Relaxed structures: P4/nmm AcOCl(001) on Cmcm Sr3Sn2O7(100)

2 cells of AcOCl(001) on 1 of Sr3Sn2O7(100), with [1-10] along [001]; the film is strained by −3.4% and −4.8% in the plane and +5.4% along its normal. The learned potential PET-MAD placed the film on the substrate, for up to three pairs of terminations. DFT then relaxed up to 6 Å on each side of the interface, with the rest of the substrate held and the rest of the film rigid, and the same atoms of each slab alone.

The interface (12 Ac, 12 Cl, 40 O, 8 Sn and 12 Sr atoms), relaxed in r2SCAN+rVV10:
84
Lattice="5.7091 0 0 0 5.7909 0 0 0 53.76" pbc="T T F"
O 1.438 1.78 6.535
O 4.27 4.007 6.535
Sr 4.271 1.554 6.755
Sr 1.43 4.234 6.756
O 5.701 0.005 8.279
O 2.845 5.782 8.293
Sn 1.426 1.437 8.533
Sn 4.282 4.35 8.534
O 0.005 2.9 8.844
O 2.86 2.887 8.851
O 1.421 1.052 10.553
Sr 4.281 1.466 10.564
Sr 1.431 4.325 10.562
O 4.282 4.738 10.553
O 0 2.896 12.274
O 2.854 2.896 12.274
Sn 1.427 1.442 12.569
Sn 4.282 4.349 12.569
O 0 0 12.812
O 2.854 0 12.812
Sr 4.282 1.51 14.384
Sr 1.427 4.281 14.384
O 1.427 1.758 14.596
O 4.282 4.033 14.596
O 4.282 1.137 16.768
O 1.427 4.654 16.768
Sr 1.427 1.386 16.979
Sr 4.282 4.405 16.979
O 0 2.896 18.552
O 2.854 2.896 18.552
Sn 4.282 1.453 18.794
Sn 1.427 4.338 18.794
O 0 0 19.09
O 2.854 0 19.09
Sr 1.471 1.437 20.802
O 4.239 1.825 20.813
O 1.386 3.966 20.813
Sr 4.325 4.353 20.802
O 0.106 0.133 22.548
O 2.961 5.658 22.549
Sn 4.249 1.46 22.839
Sn 1.395 4.331 22.839
O 2.671 2.738 23.041
O 5.525 3.053 23.04
Sr 1.285 1.336 24.591
Sr 4.141 4.454 24.591
O 4.341 1.145 24.857
O 1.485 4.646 24.857
Cl 1.502 1.474 27.507
Cl 4.356 4.318 27.507
Ac 4.354 1.446 28.839
Ac 1.499 4.347 28.839
O 0.072 0.001 30.184
O 2.927 0.001 30.184
O 0.072 2.897 30.184
O 2.927 2.897 30.184
Ac 1.501 1.45 31.529
Ac 4.355 4.343 31.529
Cl 4.356 1.449 32.933
Cl 1.501 4.345 32.933
Cl 1.501 1.449 34.889
Cl 4.355 4.344 34.889
Ac 4.351 1.448 36.3
Ac 1.496 4.344 36.3
O 0.069 0 37.649
O 2.924 0.002 37.644
O 0.07 2.897 37.644
O 2.924 2.896 37.649
Ac 1.498 1.449 38.993
Ac 4.353 4.344 38.993
Cl 4.356 1.449 40.404
Cl 1.501 4.345 40.404
Cl 1.501 1.449 42.36
Cl 4.355 4.344 42.36
Ac 4.35 1.449 43.723
Ac 1.496 4.345 43.723
O 0.075 0.002 45.068
O 2.931 0.005 45.064
O 0.076 2.901 45.064
O 2.929 2.897 45.068
Ac 1.501 1.453 46.389
Ac 4.355 4.349 46.389
Cl 4.354 1.456 47.829
Cl 1.499 4.351 47.829

The strained slab of P4/nmm AcOCl(001) alone (12 Ac, 12 Cl and 12 O atoms), relaxed in r2SCAN+rVV10:
36
Lattice="5.7091 0 0 0 5.7909 0 0 0 33.6" pbc="T T F"
Cl 1.519 1.447 6.534
Cl 4.373 4.342 6.534
Ac 4.373 1.447 7.998
Ac 1.518 4.342 7.998
O 0.091 2.894 9.342
O 2.946 2.894 9.341
O 0.091 5.79 9.341
O 2.946 5.79 9.342
Ac 1.518 1.447 10.684
Ac 4.373 4.342 10.684
Cl 4.373 1.446 12.088
Cl 1.519 4.342 12.088
Cl 1.518 1.446 14.044
Cl 4.372 4.341 14.044
Ac 4.368 1.446 15.455
Ac 1.513 4.341 15.455
O 0.087 2.894 16.799
O 2.941 2.893 16.804
O 0.087 5.788 16.804
O 2.942 5.789 16.799
Ac 1.515 1.446 18.148
Ac 4.37 4.341 18.148
Cl 4.373 1.446 19.559
Cl 1.519 4.342 19.559
Cl 1.518 1.446 21.515
Cl 4.372 4.341 21.515
Ac 4.367 1.446 22.878
Ac 1.513 4.342 22.878
O 2.948 0.002 24.219
O 0.093 2.897 24.219
O 2.947 2.894 24.223
O 0.092 5.79 24.223
Ac 1.518 1.45 25.544
Ac 4.372 4.346 25.544
Cl 4.371 1.453 26.984
Cl 1.517 4.348 26.984
